Relaxed structures from a DFT study of the gas-phase reaction MoOF4 + Si(NH2)4 → Mo(NHSi(NH2)3)(OH)F4; second reactant: a molecular model of an amino group, surface modeled: silicon nitride

They can include metastable forms and fragments. Learned potentials proposed many of the starting structures.

A free molecule (4 F, 8 H, 1 Mo, 4 N, 1 O and 1 Si atoms, singlet), relaxed in ωB97X-D3(BJ):
19
pbc="F F F"
Mo 1.962 0.615 0.702
F 3.697 1.275 0.643
F 1.586 -1.146 0.059
F 1.7 2.178 1.68
F 2.565 -0.407 2.132
N 0.051 0.646 0.894
H -0.353 1.417 1.411
Si -1.019 -0.314 -0.114
N -1.241 -1.949 0.295
H -1.796 -2.156 1.113
H -0.439 -2.562 0.249
N -2.528 0.468 -0.033
H -2.639 1.456 0.12
H -3.376 0.025 -0.347
N -0.294 -0.219 -1.727
H -0.922 0.164 -2.424
H 0.082 -1.094 -2.077
O 1.91 0.999 -1.058
H 1.054 0.605 -1.517

A free molecule (4 F, 8 H, 1 Mo, 4 N, 1 O and 1 Si atoms, singlet), relaxed in ωB97X-V:
19
pbc="F F F"
Mo 1.968 0.619 0.703
F 3.696 1.292 0.647
F 1.586 -1.141 0.068
F 1.695 2.18 1.679
F 2.579 -0.4 2.127
N 0.052 0.647 0.89
H -0.346 1.425 1.403
Si -1.024 -0.315 -0.114
N -1.246 -1.951 0.292
H -1.808 -2.164 1.105
H -0.447 -2.57 0.243
N -2.532 0.467 -0.033
H -2.647 1.454 0.137
H -3.383 0.025 -0.343
N -0.292 -0.222 -1.726
H -0.91 0.179 -2.423
H 0.069 -1.102 -2.084
O 1.924 0.991 -1.059
H 1.066 0.588 -1.51
